Relaxed structures from a DFT study of a regular In-O bond near the interface of amorphous HfO2 on amorphous In2O3

They can include metastable forms and reference structures, such as a clean host or a free molecule. Learned potentials proposed many of the starting structures, and made any amorphous part.

A reaction's end (H2Hf40In52O158), relaxed in HSE06:
252
Lattice="11 0 0 0 11 0 0 0 26.2338" pbc="T T T"
O 9.232 6.782 0.002
O 10.867 9.347 0.098
Hf 7.46 8.182 0.193
O 5.733 9.389 0.294
Hf 5.544 5.485 0.374
O 0.981 0.804 0.493
O 10.875 4.502 0.48
O 3.816 6.386 0.518
In 9.769 0.098 0.63
O 7.697 0.643 0.674
In 1.711 5.626 0.76
H 9.641 6.589 0.867
O 2.631 3.626 0.959
O 2.726 9.844 1.064
In 0.681 2.776 1.251
In 5.699 0.291 1.42
In 3.839 8.207 1.463
O 3.789 1.304 1.615
O 6.586 6.992 1.594
O 8.654 9.131 1.66
O 9.844 1.868 1.865
In 7.96 2.868 2.069
H 10.152 6.655 2.087
O 1.809 7.464 2.128
In 10.891 8.436 2.111
O 5.569 4.595 2.153
In 2.122 0.226 2.482
O 6.153 1.989 2.597
In 4.226 3.063 2.716
O 1.128 5.022 2.911
O 0.203 10.34 3.06
O 1.352 2.054 3.187
O 8.275 4.666 3.157
O 5.705 10.222 3.297
O 4.339 7.568 3.43
In 7.554 9.245 3.396
In 6.557 5.954 3.462
In 10.188 5.485 3.583
In 10.321 1.456 3.91
In 2.435 6.494 3.902
O 8.281 1.994 4.111
O 3.532 4.514 4.187
O 10.527 7.843 4.184
O 7.538 7.511 4.369
O 2.646 10.573 4.503
In 6.374 0.99 4.585
O 4.395 2.028 4.645
O 10.468 3.492 4.627
In 1.585 3.666 4.597
In 4.247 9.115 4.89
In 0.742 9.505 5.046
O 7.905 10.46 5.012
In 8.326 3.669 5.402
O 6.421 5.088 5.428
O 2.333 8.081 5.369
O 9.346 5.546 5.605
O 1.367 5.593 5.627
O 10.73 0.498 5.686
In 4.816 3.768 5.818
In 9.114 7.573 5.803
In 3.2 0.912 6.119
O 6.719 2.469 6.208
O 5.086 10.75 6.178
O 1.823 2.564 6.352
O 4.708 7.981 6.652
O 10.414 9.017 6.675
In 9.033 10.646 6.706
In 10.819 4.953 6.999
In 2.663 6.767 7.062
In 6.049 6.381 7.179
O 7.613 7.891 7.193
O 4.211 5.257 7.253
O 4.213 2.405 7.446
O 9.693 3.164 7.405
In 0.37 1.625 7.523
O 1.92 10.97 7.643
In 6.014 1.434 7.857
In 5.754 9.393 7.903
O 7.415 10.825 8.079
O 1.591 5.045 8.178
O 10.072 6.472 8.252
O 10.14 0.206 8.443
In 3.003 3.658 8.573
O 7.305 5.188 8.623
O 1.69 7.727 8.602
In 0.411 9.355 8.617
O 4.735 0.02 9.005
In 8.293 7.21 9.097
O 5.973 7.705 9.122
In 8.725 3.525 9.322
O 1.536 2.221 9.368
In 2.692 0.404 9.613
O 6.646 2.42 9.589
In 0.672 6.114 9.696
O 9.592 8.9 9.709
O 10.443 4.414 10.007
In 8.639 10.841 10.009
O 4.085 4.225 10.191
In 6.069 4.507 10.191
O 1.409 10.018 10.449
O 9.333 1.852 10.635
O 6.696 10.031 10.829
In 5.617 0.841 10.854
In 0.367 2.932 11.088
O 7.946 7.33 11.18
In 5.688 8.023 11.17
O 3.646 1.159 11.336
O 7.844 4.283 11.319
O 3.588 7.444 11.265
O 0.468 7.178 11.441
O 1.681 4.755 11.551
O 5.75 5.923 11.73
In 9.702 8.297 11.817
In 2.01 8.61 11.848
In 3.668 5.433 11.957
O 9.045 10.31 12.068
In 8.297 2.609 12.432
O 6.763 1.201 12.488
O 0.976 1.624 12.723
In 7.682 5.892 12.727
O 10.245 3.701 12.877
In 0.235 5.527 12.941
In 3.058 2.225 13.037
O 4.43 3.714 13.114
O 5.82 8.712 13.179
In 7.2 10.271 13.213
In 10.516 0.026 13.303
O 0.199 9.075 13.286
O 9.513 6.804 13.389
O 3.1 9.095 13.542
O 9.281 1.578 14.009
O 7.19 3.467 14.173
O 1.589 3.955 14.246
O 3.98 6.097 14.159
O 3.644 1.014 14.602
Hf 0.124 2.674 14.603
O 6.737 6.002 14.561
O 0.784 6.458 14.729
Hf 4.504 8.111 14.705
O 8.721 9.275 14.677
Hf 5.401 4.325 14.79
In 2.24 10.435 14.832
O 6.892 0.349 15.141
O 0.513 0.562 15.117
Hf 10.432 8.037 15.114
Hf 2.428 5.513 15.512
Hf 7.934 2.202 15.606
O 9.672 3.633 15.655
O 1.182 8.851 15.721
O 6.153 8.406 15.827
O 3.595 3.869 15.932
O 3.856 9.76 16.066
Hf 4.92 0.619 16.193
O 5.893 2.596 16.255
O 9.222 6.529 16.265
O 3.321 7.204 16.315
Hf 7.141 6.83 16.426
Hf 8.072 10.063 16.473
O 9.131 0.821 16.585
O 0.879 2.445 16.608
O 5.697 5.352 16.682
O 10.028 9.362 16.901
Hf 9.376 4.735 17.283
Hf 0.076 0.759 17.392
O 1.73 5.056 17.358
Hf 2.243 8.518 17.383
O 8.021 3.23 17.462
O 6.243 10.707 17.47
O 3.645 1.153 17.62
Hf 2.562 3.122 17.631
O 7.812 8.363 17.751
O 1.501 10.409 17.88
Hf 6.218 3.974 17.979
O 0.637 7.476 18.12
O 7.62 5.607 18.229
O 4.388 3.409 18.552
O 10.594 4.427 18.776
Hf 9.889 8.596 18.803
O 8.466 10.354 18.829
O 1.491 1.661 18.949
O 10.076 1.518 19.049
Hf 6.555 9.658 19.116
O 3.163 9.043 19.186
Hf 1.192 5.803 19.343
Hf 2.908 0.139 19.367
O 5.809 7.834 19.384
O 3.109 6.292 19.549
O 2.12 3.879 19.618
O 9.018 7.166 19.893
O 4.962 10.712 19.911
Hf 0.229 2.898 20.123
O 6.115 4.426 20.067
Hf 7.108 6.369 20.194
O 10.481 9.852 20.255
Hf 8.943 0.546 20.443
Hf 4.093 3.616 20.521
Hf 3.982 7.669 20.513
O 7.212 1.752 20.633
O 0.48 7.38 20.629
O 3.642 1.657 20.812
O 7.176 10.197 21.07
O 0.262 4.859 21.17
O 8.394 5.083 21.248
O 1.913 10.693 21.212
O 9.595 2.417 21.359
O 5.428 6.606 21.468
Hf 5.634 0.725 21.551
Hf 0.82 9.038 21.737
Hf 9.876 6.463 21.792
Hf 7.427 3.452 21.855
O 1.082 2.415 21.989
O 3.178 4.651 21.952
O 7.739 7.557 21.989
O 5.372 2.804 22.14
O 2.739 8.035 22.065
O 9.318 0.05 22.391
O 9.979 8.441 22.623
O 4.255 10.868 22.736
Hf 2.492 1.029 22.786
Hf 8.029 9.493 22.898
Hf 1.311 4.389 22.995
O 6.423 4.758 23.187
O 0.658 6.413 23.165
Hf 10.232 1.715 23.285
Hf 6.386 6.779 23.333
O 6.771 0.274 23.533
O 8.218 2.736 23.54
Hf 4.395 4.373 23.621
O 6.142 8.811 23.686
O 0.831 0.505 23.802
O 3.004 2.771 23.8
O 9.237 6.139 23.794
O 4.469 6.427 23.892
O 1.066 8.935 23.872
O 10.79 3.56 24.035
Hf 2.538 7.234 24.046
O 2.493 5.154 24.45
Hf 10.422 7.745 24.64
Hf 4.96 10.255 24.568
O 8.592 8.903 24.812
O 3.132 0.433 24.853
O 9.374 1.036 25.021
O 3.407 8.892 24.95
Hf 7.437 1.659 25.112
In 9.362 4.618 25.257
O 6.727 6.586 25.36
O 4.975 3.874 25.515
Hf 1.685 10.159 25.488
O 5.467 1.061 25.61
O 1.138 7.126 25.644
In 3.574 2.239 25.873
O 7.851 3.471 26.209
